Relaxed surfaces of NiRh2Bi6 (P21/c)

Miller indices refer to the conventional cell with roughly a = 9.5 Å, b = 6.8 Å, c = 6.9 Å, beta = 95.3°. A slab's termination, or an adsorbate's site, needn't be the most stable one. Unless it was free, the lattice is the bulk crystal's, which may come from another functional.

A (100) slab (24 Bi, 4 Ni and 8 Rh atoms), relaxed in r2SCAN:
36
Lattice="6.7918 0 0 0 6.9413 0 0 0 33.2326" pbc="T T F"
Bi 0.532 2.786 7.799
Bi 2.042 5.706 8.066
Ni 2.336 3.458 9.413
Bi 4.805 3.48 9.47
Bi 6.044 6.836 9.521
Rh 3.552 5.752 10.445
Rh 0.152 2.298 10.59
Bi 2.575 1.247 10.836
Bi 0.999 4.871 11.145
Bi 5.945 1.309 12.838
Bi 4.441 4.774 12.829
Rh 3.491 0.306 13.246
Rh 0.093 3.758 13.417
Bi 2.523 2.754 14.137
Bi 1.068 6.287 14.199
Bi 4.431 0.171 15.884
Bi 5.885 3.663 15.955
Ni 3.467 2.616 16.603
Ni 0.071 6.123 16.63
Bi 1.035 1.628 17.349
Bi 2.489 5.076 17.277
Bi 4.464 2.453 19.034
Bi 5.918 5.986 19.096
Rh 3.489 4.981 19.816
Rh 0.095 1.492 19.986
Bi 2.549 0.489 20.395
Bi 1.045 3.966 20.404
Bi 4.395 3.869 22.087
Bi 5.971 0.551 22.397
Rh 3.548 6.442 22.643
Rh 0.156 2.988 22.787
Bi 2.648 1.903 23.711
Bi 1.409 5.259 23.763
Ni 5.732 5.281 23.819
Bi 5.438 3.034 25.166
Bi 3.928 5.953 25.433

A (100) slab (24 Bi, 4 Ni and 8 Rh atoms), relaxed in r2SCAN with the first 16 atoms held:
36
Lattice="6.7918 0 0 0 6.9413 0 0 0 31.4544" pbc="T T F"
Bi 2.443 0.433 11.67
Bi 0.953 3.904 11.67
Bi 5.839 0.529 13.543
Bi 4.349 3.999 13.543
Rh 0.007 2.979 14.038
Rh 3.389 6.45 14.038
Bi 2.431 1.992 14.838
Bi 0.965 5.463 14.838
Bi 5.819 2.816 16.616
Bi 4.368 6.286 16.616
Ni 3.396 1.798 17.3
Ni 0 5.269 17.3
Bi 0.972 0.78 17.983
Bi 2.423 4.251 17.983
Bi 4.361 1.604 19.761
Bi 5.826 5.075 19.761
Bi 4.438 0.951 7.445
Bi 5.75 4.422 7.445
Ni 3.472 3.283 8.314
Ni 6.716 6.754 8.314
Bi 0.944 2.234 8.527
Bi 2.451 5.705 8.527
Bi 4.417 2.444 10.488
Bi 5.771 5.915 10.488
Rh 0.031 1.441 11.129
Rh 3.365 4.912 11.129
Rh 6.757 0.584 20.579
Rh 3.431 4.055 20.579
Bi 0.974 3.058 21.005
Bi 2.422 6.528 21.005
Bi 4.355 3.093 23.015
Bi 5.832 6.563 23.015
Rh 0.081 2.089 23.249
Rh 3.315 5.56 23.249
Bi 2.393 0.984 24.159
Bi 1.003 4.455 24.159

A (010) slab (24 Bi, 4 Ni and 8 Rh atoms), relaxed in r2SCAN:
36
Lattice="6.9413 0 0 -0.8363 9.3863 0 0 0 26.5927" pbc="T T F"
Bi 1.388 5.632 7.103
Bi 0.015 2.289 7.295
Bi 3.895 8.511 7.388
Rh 2.274 3.418 8.311
Rh 3.687 6.035 8.377
Ni 6.93 0.004 8.526
Bi 2.538 0.715 9.021
Bi 4.824 3.695 9.075
Bi 6.302 6.845 9.067
Bi 2.718 6.993 10.637
Bi 5.796 0.738 10.697
Bi 1.259 3.804 10.677
Ni 3.4 0.048 11.622
Rh 5.747 3.316 11.632
Rh 0.289 6.149 11.611
Bi 4.77 5.672 12.521
Bi 3.293 2.493 12.583
Bi 0.126 8.734 12.576
Bi -0.177 2.493 14.01
Bi 3.596 8.734 14.017
Bi 1.299 5.672 14.071
Ni 6.87 0.048 14.971
Rh 2.277 3.316 14.96
Rh 3.76 6.149 14.982
Bi 2.326 0.738 15.896
Bi 4.73 3.804 15.916
Bi 6.188 6.993 15.955
Bi 1.354 3.695 17.518
Bi 2.831 6.845 17.525
Bi 6.009 0.715 17.572
Ni 3.46 0.004 18.066
Rh 0.216 6.035 18.216
Rh 5.744 3.418 18.281
Bi 0.424 8.511 19.204
Bi 3.486 2.289 19.298
Bi 4.858 5.632 19.49

A (102) slab (48 Bi, 8 Ni and 16 Rh atoms), relaxed in r2SCAN with the first 36 atoms held:
72
Lattice="6.7918 0 0 0 20.6545 0 0 0 25.6239" pbc="T T F"
Bi 2.431 6.66 10.384
Bi 0.965 16.988 10.384
Bi 0.972 3.297 10.595
Bi 2.423 13.624 10.595
Bi 2.443 0.01 10.801
Bi 0.953 10.337 10.801
Rh 0.007 7.799 10.948
Rh 3.389 18.126 10.948
Ni 3.396 4.342 11.235
Ni 0 14.67 11.235
Rh 6.785 0.885 11.521
Rh 3.403 11.213 11.521
Bi 4.349 8.675 11.669
Bi 5.839 19.002 11.669
Bi 5.819 5.388 11.875
Bi 4.368 15.715 11.875
Bi 4.361 2.024 12.085
Bi 5.826 12.352 12.085
Bi 0.965 8.108 13.539
Bi 2.431 18.435 13.539
Bi 2.423 4.744 13.749
Bi 0.972 15.072 13.749
Bi 0.953 1.457 13.955
Bi 2.443 11.784 13.955
Rh 3.389 9.247 14.103
Rh 0.007 19.574 14.103
Ni 0 5.79 14.389
Ni 3.396 16.117 14.389
Rh 3.403 2.333 14.676
Rh 6.785 12.66 14.676
Bi 5.839 10.122 14.823
Bi 4.349 20.45 14.823
Bi 4.368 6.835 15.029
Bi 5.819 17.162 15.029
Bi 5.826 3.472 15.239
Bi 4.361 13.799 15.239
Bi 0.974 5.07 7.311
Bi 2.422 15.398 7.311
Bi 2.386 8.684 7.489
Bi 1.01 19.011 7.489
Bi 2.342 1.713 7.607
Bi 1.054 12.041 7.607
Rh 3.323 6.21 7.987
Rh 0.072 16.537 7.987
Ni 0.049 2.836 8.292
Ni 3.347 13.164 8.292
Bi 5.843 7.181 8.434
Bi 4.345 17.508 8.434
Rh 0.089 9.688 8.459
Rh 3.306 20.015 8.459
Bi 4.377 3.811 8.707
Bi 5.81 14.139 8.707
Bi 5.864 0.435 8.802
Bi 4.323 10.762 8.802
Bi 2.468 9.697 16.822
Bi 0.928 20.025 16.822
Bi 0.981 6.321 16.917
Bi 2.415 16.648 16.917
Rh 3.485 0.444 17.165
Bi 2.447 2.951 17.19
Rh 6.702 10.771 17.165
Bi 0.949 13.278 17.19
Ni 3.445 7.295 17.332
Ni 6.743 17.623 17.332
Rh 6.719 3.922 17.637
Rh 3.468 14.249 17.637
Bi 5.738 8.419 18.017
Bi 4.45 18.746 18.017
Bi 5.781 1.448 18.135
Bi 4.406 11.776 18.135
Bi 4.37 5.062 18.313
Bi 5.818 15.389 18.313

A (11-1) slab (36 Bi, 6 Ni and 12 Rh atoms), relaxed in r2SCAN:
54
Lattice="9.7114 0 0 4.3636 10.3118 0 0 0 27.4617" pbc="T T F"
Bi 5.481 7.707 7.697
Bi 3.709 0.594 7.798
Bi 5.181 3.989 7.845
Bi 10.069 7.893 8.413
Bi 7.43 0.987 8.565
Bi 8.87 4.553 8.757
Rh 7.571 8.66 9.199
Rh 12.538 8.655 9.203
Rh 6.49 5.804 9.378
Rh 11.251 5.756 9.444
Ni 5.126 1.99 9.49
Ni 9.64 2.187 9.472
Bi 2.493 3.122 9.658
Bi 5.168 10.047 9.808
Bi 3.975 6.468 10.252
Bi 4.419 0.056 11.073
Bi 6.079 3.718 11.248
Bi 7.666 7.087 11.405
Bi 11.572 9.265 11.62
Bi 8.824 2.472 11.892
Bi 10.421 5.91 11.967
Bi 2.688 2.963 12.947
Bi 5.357 9.804 12.895
Bi 4.285 6.49 13.324
Rh 3.422 0.364 13.604
Rh 8.266 0.394 13.639
Ni 5.067 4.02 13.731
Ni 9.923 4.02 13.731
Rh 11.579 7.646 13.822
Rh 6.712 7.676 13.857
Bi 5.849 1.55 14.138
Bi 7.446 5.078 14.515
Bi 9.141 8.548 14.566
Bi 9.424 2.13 15.495
Bi 11.021 5.568 15.569
Bi 12.637 9.087 15.842
Bi 2.468 0.953 16.057
Bi 4.055 4.322 16.214
Bi 5.715 7.984 16.389
Bi 6.159 1.572 17.21
Bi 9.329 8.305 17.654
Bi 7.642 4.918 17.804
Rh 8.595 2.285 18.017
Ni 10.206 5.853 17.99
Ni 5.008 6.05 17.972
Rh 3.644 2.236 18.083
Rh 6.927 9.691 18.263
Rh 11.671 9.697 18.259
Bi 10.975 3.487 18.705
Bi 12.415 7.053 18.896
Bi 0.065 0.147 19.048
Bi 4.954 4.051 19.617
Bi 6.425 7.446 19.664
Bi 4.653 0.333 19.765

A (100) slab with O added as an adsorbate (12 Bi, 2 Ni, 1 O and 4 Rh atoms), relaxed in RPBE with the first 10 atoms held:
19
Lattice="6.9062 0 0 0 7.0588 0 0 0 22.2201" pbc="T T F"
Bi 4.517 0.625 6.099
Bi 5.842 4.154 6.099
Ni 3.502 3.005 6.856
Ni 6.857 6.535 6.856
Bi 0.912 1.975 7.329
Bi 2.542 5.505 7.329
Bi 4.446 2.519 9.189
Bi 5.914 6.049 9.189
Rh 6.896 1.506 10.025
Rh 3.464 5.036 10.025
Bi 2.434 0.475 10.438
Bi 1.025 3.989 10.481
Bi 4.665 4.268 12.446
Bi 5.942 0.531 12.453
Rh 3.374 6.668 12.715
Rh 0.122 2.992 12.762
Bi 2.142 1.601 14.028
Bi 1.49 5 13.958
O 3.272 3.548 14.072

A (100) slab (12 Bi, 2 Ni and 4 Rh atoms), relaxed in RPBE with the first 10 atoms held:
18
Lattice="6.9062 0 0 0 7.0588 0 0 0 22.2201" pbc="T T F"
Bi 4.517 0.625 6.099
Bi 5.842 4.154 6.099
Ni 3.502 3.005 6.856
Ni 6.857 6.535 6.856
Bi 0.912 1.975 7.329
Bi 2.542 5.505 7.329
Bi 4.446 2.519 9.189
Bi 5.914 6.049 9.189
Rh 6.896 1.506 10.025
Rh 3.464 5.036 10.025
Bi 2.445 0.471 10.456
Bi 1.008 4.001 10.455
Bi 5.967 0.466 12.49
Bi 4.396 3.996 12.489
Rh 0.082 2.995 12.714
Rh 3.374 6.523 12.714
Bi 2.412 1.851 13.673
Bi 1.045 5.381 13.675

A (100) slab with OH added as an adsorbate (12 Bi, 1 H, 2 Ni, 1 O and 4 Rh atoms), relaxed in RPBE with the first 10 atoms held:
20
Lattice="6.9062 0 0 0 7.0588 0 0 0 22.2201" pbc="T T F"
Bi 2.404 1.831 6.001
Bi 1.049 5.361 6.001
Rh 0.065 2.968 6.961
Rh 3.388 6.498 6.961
Bi 5.981 0.439 7.225
Bi 4.378 3.968 7.225
Bi 2.486 0.468 9.207
Bi 0.967 3.997 9.207
Rh 6.896 1.506 9.695
Rh 3.464 5.036 9.695
Bi 5.843 6.098 10.418
Bi 4.513 2.574 10.522
Bi 1.008 1.96 12.299
Bi 2.564 5.77 12.349
Ni 0.001 6.574 12.718
Ni 3.646 3.031 12.944
Bi 4.713 0.664 13.649
Bi 6.094 4.177 13.555
O 2.623 4.097 14.216
H 3.22 4.486 14.881
